Relaxed structures: Pmc21 InGaN2(100) [wurtzite (11-20)] on C2/c V2Se9(110)

2 cells of InGaN2(100) on 1 of V2Se9(110), with [011] along [001]; the film is strained by +2.6% and +1.9% in the plane and −1.4% along its normal. The learned potential PET-MAD placed the film on the substrate, for up to three pairs of terminations. DFT then relaxed up to 6 Å on each side of the interface, with the rest of the substrate held and the rest of the film rigid, and the same atoms of each slab alone.

The interface (28 Ga, 28 In, 56 N, 54 Se and 12 V atoms), relaxed in r2SCAN+rVV10:
178
Lattice="8.1498 0 0 -0.5548 8.178 0 0 0 60.48" pbc="T T F"
Se 5.01 5.797 6.726
Se 3.109 3.157 7.568
Se 7.029 5.812 7.832
V 5.429 4.095 8.39
Se 5.545 1.676 8.722
Se 1.713 4.207 9.142
Se 1.178 0.809 9.278
Se 2.638 7.87 9.306
Se 7.366 3.017 9.534
V 3.165 2.186 9.911
Se 4.413 4.621 10.345
Se 0.354 6.111 11.403
Se 6.149 7.09 11.412
V 2.14 0.204 11.521
Se 4.249 1.508 12.061
Se 2.251 2.63 12.215
Se 7.84 0.729 12.365
Se 2.791 6.322 12.372
Se 6.31 4.296 13.536
V 7.312 6.608 13.639
Se 1.61 7.539 14.004
Se 0.136 4.526 14.687
Se 5.24 7.455 14.783
Se 3.765 4.442 15.466
V 6.214 5.373 15.831
Se 7.215 7.684 15.934
Se 6.24 3.074 17.104
Se 2.585 5.659 17.098
Se 3.695 1.149 17.305
Se 1.72 2.322 17.326
V 3.792 3.599 17.956
Se 7.421 4.897 18.011
Se 5.003 5.891 18.066
Se 7.214 0.364 19.506
Se 0.928 7.548 19.45
V 2.694 1.662 19.561
Se 4.765 2.939 20.191
Se 2.79 4.113 20.211
Se 0.245 2.188 20.412
Se 3.346 7.78 20.418
Se 6.865 5.755 21.582
V -0.283 8.066 21.686
Se 2.72 0.819 22.051
Se 0.69 5.984 22.734
Se 6.35 0.736 22.83
Se 4.32 5.9 23.513
V 6.768 6.832 23.878
Se 0.175 0.965 23.981
Se 6.716 4.536 25.095
Se 3.297 7.439 25.231
Se 3.769 2.827 25.252
Se 1.974 4.244 25.647
V 4.281 5.196 25.954
Se -0.155 6.245 26.101
Se 5.595 7.4 26.086
Se 1.506 1.124 27.489
Se 3.755 0.618 27.596
V 3.022 3.089 27.688
Se 5.315 4.127 27.948
Se 3.558 5.529 28.379
Se 1.034 3.838 29.397
Se 7.276 2.46 29.649
Se 7.554 7.404 30.088
Se 3.669 2.219 30.173
Se 1.741 7.484 30.18
V 1.216 1.461 30.543
N 1.074 1.574 32.235
In 2.816 3.479 32.267
In 7.067 2.55 32.353
In 6.191 7.184 32.382
N 4.746 5.634 32.468
In 2.866 6.612 32.45
N 5.846 0.903 32.603
N 1.482 5.017 32.576
Ga 1.314 0.431 34.046
Ga 4.637 1.189 34.041
N 3.919 3.01 34.021
N 6.985 3.942 33.951
Ga 5.118 4.599 34.045
Ga 0.306 5.271 34.019
N -0.468 7.095 33.966
N 2.603 8.061 34.005
N 1.001 1.561 35.624
In 7.202 2.567 35.641
In 2.477 3.211 35.618
In 6.285 7.309 35.63
N 5.693 0.982 35.717
N 1.34 5.073 35.712
N 4.824 5.659 35.69
In 2.872 6.65 35.659
Ga 1.294 0.475 37.299
Ga 4.575 1.208 37.299
N 3.829 3.034 37.299
N 6.95 3.925 37.299
Ga 5.091 4.564 37.299
Ga 0.223 5.297 37.299
N 7.627 7.123 37.299
N 2.598 8.014 37.299
N 5.666 0.989 38.947
N 0.997 1.553 38.945
In 7.208 2.562 38.946
In 2.454 3.212 38.946
N 1.314 5.078 38.947
N 4.794 5.642 38.945
In 2.856 6.651 38.946
In 6.252 7.301 38.946
Ga 1.294 0.475 40.593
Ga 4.575 1.208 40.593
N 3.829 3.034 40.593
N 6.95 3.925 40.593
Ga 5.091 4.564 40.593
Ga 0.223 5.297 40.593
N 7.627 7.123 40.593
N 2.598 8.014 40.593
N 5.666 0.989 42.24
N 0.997 1.553 42.239
In 7.208 2.562 42.24
In 2.454 3.212 42.24
N 1.314 5.078 42.24
N 4.794 5.642 42.239
In 2.856 6.651 42.24
In 6.252 7.301 42.24
Ga 1.294 0.475 43.887
Ga 4.575 1.208 43.887
N 3.829 3.034 43.886
N 6.95 3.925 43.887
Ga 5.091 4.564 43.887
Ga 0.223 5.297 43.887
N 7.627 7.123 43.886
N 2.598 8.014 43.887
N 5.666 0.989 45.534
N 0.997 1.553 45.532
In 7.208 2.562 45.534
In 2.454 3.212 45.533
N 1.314 5.078 45.534
N 4.794 5.642 45.532
In 2.856 6.651 45.534
In 6.252 7.301 45.533
Ga 1.294 0.475 47.18
Ga 4.575 1.208 47.18
N 3.829 3.034 47.18
N 6.95 3.925 47.18
Ga 5.091 4.564 47.18
Ga 0.223 5.297 47.18
N 7.627 7.123 47.18
N 2.598 8.014 47.18
N 5.666 0.989 48.828
N 0.997 1.553 48.826
In 7.208 2.562 48.827
In 2.454 3.212 48.827
N 1.314 5.078 48.828
N 4.794 5.642 48.826
In 2.856 6.651 48.827
In 6.252 7.301 48.827
Ga 1.298 0.457 50.433
Ga 4.558 1.22 50.434
Ga 5.095 4.546 50.433
Ga 0.206 5.309 50.434
N 3.806 3.041 50.485
N 6.956 3.909 50.484
N 7.603 7.13 50.485
N 2.604 7.998 50.484
N 5.686 1.015 52.091
N 1.016 1.569 52.091
N 1.334 5.104 52.091
N 4.814 5.657 52.091
In 7.253 2.56 52.199
In 2.438 3.251 52.196
In 2.901 6.649 52.199
In 6.235 7.34 52.196
Ga 1.401 0.245 53.454
Ga 4.345 1.315 53.454
Ga 5.199 4.334 53.454
Ga -0.007 5.404 53.454
N 3.879 3.083 53.759
N 6.994 3.995 53.758
N -0.473 7.173 53.759
N 2.642 8.084 53.758

The strained slab of Pmc21 InGaN2(100) [wurtzite (11-20)] alone (28 Ga, 28 In and 56 N atoms), relaxed in r2SCAN+rVV10:
112
Lattice="8.1498 0 0 -0.5548 8.178 0 0 0 34.56" pbc="T T F"
N 5.719 0.98 6.622
N 1.021 1.573 6.625
N 1.366 5.069 6.622
N 4.818 5.662 6.625
In 7.244 2.375 6.703
In 2.297 3.2 6.702
In 2.892 6.464 6.703
In 6.094 7.289 6.702
Ga 1.308 0.463 8.177
Ga 4.599 1.196 8.177
N 3.857 3.015 8.158
N 6.962 3.922 8.158
Ga 5.105 4.552 8.177
Ga 0.247 5.285 8.177
N 7.654 7.104 8.158
N 2.61 8.011 8.158
In 7.224 2.55 9.849
In 2.472 3.189 9.85
In 2.872 6.639 9.849
In 6.27 7.278 9.85
N 5.68 0.974 9.864
N 1.017 1.53 9.864
N 1.328 5.063 9.864
N 4.814 5.619 9.864
Ga 1.307 0.455 11.49
Ga 4.588 1.189 11.49
N 3.842 3.015 11.49
N 6.963 3.905 11.49
Ga 5.104 4.544 11.49
Ga 0.235 5.278 11.49
N 7.639 7.104 11.49
N 2.611 7.995 11.49
N 5.679 0.97 13.137
N 1.009 1.534 13.136
In 7.221 2.543 13.137
In 2.467 3.193 13.137
N 1.327 5.059 13.137
N 4.807 5.623 13.136
In 2.869 6.632 13.137
In 6.265 7.282 13.137
Ga 1.307 0.455 14.784
Ga 4.588 1.189 14.784
N 3.842 3.015 14.784
N 6.963 3.905 14.784
Ga 5.104 4.544 14.784
Ga 0.235 5.278 14.784
N 7.639 7.104 14.784
N 2.611 7.995 14.784
N 5.679 0.97 16.431
N 1.009 1.534 16.43
In 7.221 2.543 16.431
In 2.467 3.193 16.43
N 1.327 5.059 16.431
N 4.807 5.623 16.43
In 2.869 6.632 16.431
In 6.265 7.282 16.43
Ga 1.307 0.455 18.077
Ga 4.588 1.189 18.077
N 3.842 3.015 18.077
N 6.963 3.905 18.077
Ga 5.104 4.544 18.077
Ga 0.235 5.278 18.077
N 7.639 7.104 18.077
N 2.611 7.995 18.077
N 5.679 0.97 19.725
N 1.009 1.534 19.723
In 7.221 2.543 19.724
In 2.467 3.193 19.724
N 1.327 5.059 19.725
N 4.807 5.623 19.723
In 2.869 6.632 19.724
In 6.265 7.282 19.724
Ga 1.307 0.455 21.371
Ga 4.588 1.189 21.371
N 3.842 3.015 21.371
N 6.963 3.905 21.371
Ga 5.104 4.544 21.371
Ga 0.235 5.278 21.371
N 7.639 7.104 21.371
N 2.611 7.995 21.371
N 5.679 0.97 23.019
N 1.009 1.534 23.017
In 7.221 2.543 23.018
In 2.467 3.193 23.018
N 1.327 5.059 23.019
N 4.807 5.623 23.017
In 2.869 6.632 23.018
In 6.265 7.282 23.018
Ga 1.31 0.437 24.624
Ga 4.571 1.201 24.625
Ga 5.108 4.526 24.624
Ga 0.219 5.29 24.625
N 3.818 3.022 24.676
N 6.969 3.89 24.675
N 7.616 7.111 24.676
N 2.616 7.979 24.675
N 5.699 0.995 26.282
N 1.029 1.549 26.281
N 1.347 5.084 26.282
N 4.826 5.638 26.281
In 7.266 2.54 26.389
In 2.451 3.232 26.387
In 2.913 6.629 26.389
In 6.248 7.321 26.387
Ga 1.414 0.226 27.644
Ga 4.358 1.296 27.644
Ga 5.212 4.315 27.644
Ga 0.006 5.385 27.644
N 7.007 3.976 27.949
N 2.655 8.065 27.949
N 3.892 3.064 27.95
N -0.461 7.153 27.95

The interface (28 Ga, 28 In, 56 N, 54 Se and 12 V atoms), relaxed in r2SCAN+rVV10:
178
Lattice="8.1498 0 0 -0.5548 8.178 0 0 0 60.48" pbc="T T F"
Se 5.01 5.797 7.117
Se 3.109 3.157 7.959
Se 7.029 5.812 8.223
V 5.429 4.095 8.78
Se 5.545 1.676 9.112
Se 1.713 4.207 9.533
Se 1.178 0.809 9.669
Se 2.638 7.87 9.697
Se 7.366 3.017 9.925
V 3.165 2.186 10.301
Se 4.413 4.621 10.736
Se 0.354 6.111 11.793
Se 6.149 7.09 11.803
V 2.14 0.204 11.912
Se 4.249 1.508 12.451
Se 2.251 2.63 12.605
Se 7.84 0.729 12.756
Se 2.791 6.322 12.762
Se 6.31 4.296 13.926
V 7.312 6.608 14.03
Se 1.61 7.539 14.395
Se 0.136 4.526 15.077
Se 5.24 7.455 15.174
Se 3.765 4.442 15.857
V 6.214 5.373 16.222
Se 7.215 7.684 16.325
Se 6.24 3.074 17.495
Se 2.585 5.659 17.489
Se 3.695 1.149 17.696
Se 1.72 2.322 17.716
V 3.792 3.599 18.346
Se 7.421 4.897 18.402
Se 5.003 5.891 18.457
Se 0.928 7.548 19.841
Se 7.214 0.364 19.896
V 2.694 1.662 19.952
Se 4.765 2.939 20.582
Se 2.79 4.113 20.602
Se 0.245 2.188 20.803
Se 3.346 7.78 20.809
Se 6.865 5.755 21.973
V -0.283 8.066 22.076
Se 2.72 0.819 22.441
Se 0.69 5.984 23.124
Se 6.35 0.736 23.221
Se 4.32 5.9 23.903
V 6.768 6.832 24.268
Se 0.175 0.965 24.372
Se 6.748 4.515 25.538
Se 3.203 7.223 25.507
Se 4.065 2.697 25.701
Se 2.144 3.958 25.752
V 4.306 5.108 26.366
Se -0.181 6.309 26.448
Se 5.581 7.333 26.491
Se 1.917 0.912 27.656
V 3.018 3.128 27.986
Se 7.213 1.999 28.333
Se 4.117 0.822 28.416
Se 5.154 4.252 28.636
Se 3.282 5.612 28.558
Se 0.583 3.689 28.934
Se 7.071 7.349 30.12
V 0.646 1.527 30.156
Se 1.256 7.554 30.409
Se 2.906 2.579 30.513
N 0.021 1.841 31.867
N 3.847 5.871 32.045
N 5.095 0.825 32.083
N 0.778 4.963 32.097
Ga 6.864 0.284 32.17
Ga 2.605 4.476 32.168
Ga 3.288 7.637 32.289
Ga 7.708 3.652 32.372
In 1.535 1.642 33.636
In 4.837 2.266 33.592
In 5.283 5.725 33.589
In 0.536 6.407 33.622
N 2.936 3.299 33.741
N 6.383 3.833 33.71
N 6.755 7.389 33.73
N 2.048 7.969 33.768
Ga 6.991 0.318 35.342
N 5.146 0.962 35.33
N 0.126 1.841 35.268
Ga 2.646 4.416 35.346
N 0.784 5.047 35.327
N 3.935 5.925 35.31
Ga 7.532 3.665 35.369
Ga 3.193 7.751 35.373
In 1.484 1.666 36.97
In 4.88 2.316 36.97
N 2.942 3.325 36.969
N 6.422 3.889 36.971
In 5.282 5.755 36.97
In 0.528 6.405 36.97
N 6.739 7.415 36.969
N 2.07 7.978 36.971
Ga 6.997 0.315 38.617
N 5.138 0.954 38.617
N 0.11 1.844 38.617
Ga 7.513 3.67 38.617
Ga 2.645 4.404 38.617
N 0.786 5.043 38.617
N 3.907 5.933 38.617
Ga 3.161 7.759 38.617
In 1.484 1.666 40.264
In 4.88 2.316 40.264
N 2.942 3.325 40.263
N 6.422 3.889 40.264
In 5.282 5.755 40.264
In 0.528 6.405 40.264
N 6.739 7.415 40.263
N 2.07 7.978 40.264
Ga 6.997 0.315 41.911
N 5.138 0.954 41.911
N 0.11 1.844 41.91
Ga 7.513 3.67 41.911
Ga 2.645 4.404 41.911
N 0.786 5.043 41.911
N 3.907 5.933 41.91
Ga 3.161 7.759 41.911
In 1.484 1.666 43.557
In 4.88 2.316 43.557
N 2.942 3.325 43.556
N 6.422 3.889 43.558
In 5.282 5.755 43.557
In 0.528 6.405 43.557
N 6.739 7.415 43.556
N 2.07 7.978 43.558
Ga 6.997 0.315 45.204
N 5.138 0.954 45.204
N 0.11 1.844 45.204
Ga 7.513 3.67 45.204
Ga 2.645 4.404 45.204
N 0.786 5.043 45.204
N 3.907 5.933 45.204
Ga 3.161 7.759 45.204
In 1.484 1.666 46.851
In 4.88 2.316 46.851
N 2.942 3.325 46.85
N 6.422 3.889 46.852
In 5.282 5.755 46.851
In 0.528 6.405 46.851
N 6.739 7.415 46.85
N 2.07 7.978 46.852
Ga 6.997 0.315 48.498
N 5.138 0.954 48.498
N 0.11 1.844 48.498
Ga 7.513 3.67 48.498
Ga 2.645 4.404 48.498
N 0.786 5.043 48.498
N 3.907 5.933 48.498
Ga 3.161 7.759 48.498
In 1.483 1.67 50.13
In 4.878 2.313 50.13
N 2.936 3.333 50.133
N 6.425 3.886 50.134
In 5.281 5.759 50.13
In 0.525 6.402 50.13
N 6.733 7.422 50.133
N 2.072 7.975 50.134
Ga 6.993 0.31 51.817
N 5.137 0.942 51.828
N 0.1 1.841 51.827
Ga 7.505 3.661 51.817
Ga 2.641 4.399 51.817
N 0.785 5.031 51.828
N 3.898 5.93 51.827
Ga 3.153 7.75 51.817
In 1.67 1.65 53.267
In 4.848 2.5 53.265
In 5.468 5.739 53.267
In 0.496 6.589 53.265
N 2.921 3.288 53.373
N 6.388 3.869 53.379
N 6.718 7.377 53.373
N 2.036 7.958 53.379

The strained slab of Pmc21 InGaN2(100) [wurtzite (11-20)] alone (28 Ga, 28 In and 56 N atoms), relaxed in r2SCAN+rVV10:
112
Lattice="8.1498 0 0 -0.5548 8.178 0 0 0 34.56" pbc="T T F"
N 5.114 0.882 6.613
N 0.079 1.791 6.615
N 0.762 4.971 6.613
N 3.876 5.88 6.615
Ga 6.91 0.542 6.92
Ga 7.769 3.561 6.921
Ga 2.557 4.631 6.92
Ga 3.416 7.65 6.921
In 1.521 1.622 8.174
In 4.856 2.314 8.172
In 5.318 5.711 8.174
In 0.504 6.403 8.173
N 2.938 3.298 8.282
N 6.416 3.854 8.284
N 6.736 7.387 8.282
N 2.064 7.943 8.284
Ga 7.009 0.323 9.933
N 5.149 0.957 9.887
N 0.147 1.827 9.886
Ga 7.547 3.647 9.933
Ga 2.656 4.412 9.933
N 0.796 5.046 9.887
N 3.945 5.916 9.886
Ga 3.195 7.736 9.933
In 1.501 1.655 11.542
In 4.897 2.304 11.542
N 2.959 3.314 11.541
N 6.439 3.877 11.543
In 5.298 5.744 11.542
In 0.544 6.393 11.542
N 6.756 7.403 11.541
N 2.086 7.966 11.543
Ga 7.013 0.303 13.189
N 5.155 0.942 13.189
N 0.126 1.832 13.189
Ga 7.53 3.658 13.189
Ga 2.661 4.392 13.189
N 0.802 5.031 13.189
N 3.924 5.921 13.189
Ga 3.178 7.747 13.189
In 1.501 1.655 14.836
In 4.897 2.304 14.836
N 2.959 3.314 14.835
N 6.439 3.877 14.837
In 5.298 5.744 14.836
In 0.544 6.393 14.836
N 6.756 7.403 14.835
N 2.086 7.966 14.837
Ga 7.013 0.303 16.483
N 5.155 0.942 16.483
N 0.126 1.832 16.483
Ga 7.53 3.658 16.483
Ga 2.661 4.392 16.483
N 0.802 5.031 16.483
N 3.924 5.921 16.483
Ga 3.178 7.747 16.483
In 1.501 1.655 18.129
In 4.897 2.304 18.13
N 2.959 3.314 18.129
N 6.439 3.877 18.13
In 5.298 5.744 18.129
In 0.544 6.393 18.13
N 6.756 7.403 18.129
N 2.086 7.966 18.13
Ga 7.013 0.303 19.776
N 5.155 0.942 19.776
N 0.126 1.832 19.776
Ga 7.53 3.658 19.776
Ga 2.661 4.392 19.776
N 0.802 5.031 19.776
N 3.924 5.921 19.776
Ga 3.178 7.747 19.776
In 1.501 1.655 21.423
In 4.897 2.304 21.424
N 2.959 3.314 21.422
N 6.439 3.877 21.424
In 5.298 5.744 21.423
In 0.544 6.393 21.424
N 6.756 7.403 21.422
N 2.086 7.966 21.424
Ga 7.013 0.303 23.07
N 5.155 0.942 23.07
N 0.126 1.832 23.07
Ga 7.53 3.658 23.07
Ga 2.661 4.392 23.07
N 0.802 5.031 23.07
N 3.924 5.921 23.07
Ga 3.178 7.747 23.07
In 1.5 1.659 24.702
In 4.894 2.301 24.703
N 2.952 3.321 24.706
N 6.441 3.874 24.706
In 5.298 5.748 24.702
In 0.542 6.39 24.703
N 6.75 7.41 24.706
N 2.089 7.963 24.706
Ga 7.01 0.298 26.389
N 5.154 0.93 26.4
N 0.117 1.829 26.4
Ga 7.522 3.649 26.389
Ga 2.657 4.387 26.389
N 0.801 5.019 26.4
N 3.914 5.918 26.4
Ga 3.17 7.738 26.389
In 1.687 1.638 27.839
In 4.865 2.488 27.837
In 5.484 5.727 27.839
In 0.512 6.577 27.837
N 2.937 3.276 27.945
N 6.735 7.365 27.945
N 6.404 3.857 27.951
N 2.052 7.946 27.951
